Sc4AuCu3 (P4/mmm)

Sc4AuCu3 was derived from Sc4AuZn3 (P4/mmm; itself a constructed crystal) by replacing Zn by Cu.

Structure relaxed by r2SCAN in a DFT program. Relaxed separately: the hybrid HSE06, PBEsol and the machine-learned potential PET-MAD-S 1.6.

Computing times, on virtual CPUs of a shared Intel Xeon server
Method | k-points | One run
r2SCAN | 8×8×6 | 2 min on 1 CPU
PBEsol | 8×8×6 | 81 s on 1 CPU
HSE06 | 7×7×5 | 72 s on 6 CPUs
HSEsol | 7×7×5 | 79 s on 6 CPUs
PET-MAD-S 1.6 | n/a | under 1 s on 1 CPU
One run is the wall time to compute the 8-atom cell from scratch, at fixed geometry with those k-points, plus any analysis of its bands, orbitals and charges, which differs between methods.

HSE06 tends to make a metal's bands too wide and its moments too large, so a GGA is often nearer to measurement. The density of states is a broadened average over interpolated bands, and can be 20% or more from the value at the Fermi level itself.

The crystal is tetragonal (P4/mmm). Its primitive cell in extended XYZ format, in Å:
8
Lattice="4.6261 0 0 0 4.6261 0 0 0 6.5803" pbc="T T T"
Sc 0 2.313 1.693
Sc 0 2.313 4.888
Sc 2.313 0 1.693
Sc 2.313 0 4.888
Cu 0 0 3.29
Cu 2.313 2.313 0
Cu 2.313 2.313 3.29
Au 0 0 0

Property | r2SCAN | HSE06 | PBEsol | PET-MAD-S 1.6
Formation energy (eV/atom) | −0.439 | −0.430 | −0.412 | −0.431
Volume per atom (Å³) | 17.60 | 17.97 | 17.17 | 17.72
Bulk modulus (GPa) | n/a | n/a | 103 | 86
Density of states at E_F (states/eV per atom) | 0.64 | 0.56 | 0.70 | n/a
Shear modulus (GPa) | n/a | n/a | 43 | 40
Debye temperature from elasticity (K) | n/a | n/a | 325 | 314
Highest phonon at Γ (cm⁻¹) | n/a | n/a | 251 | 233

It has no band gap in r2SCAN, and the states at the Fermi level are mainly Sc d. It has none in HSE06 or HSEsol either.

At 0 K, PET-MAD-S 1.6 finds no imaginary vibration in a supercell of 64 atoms.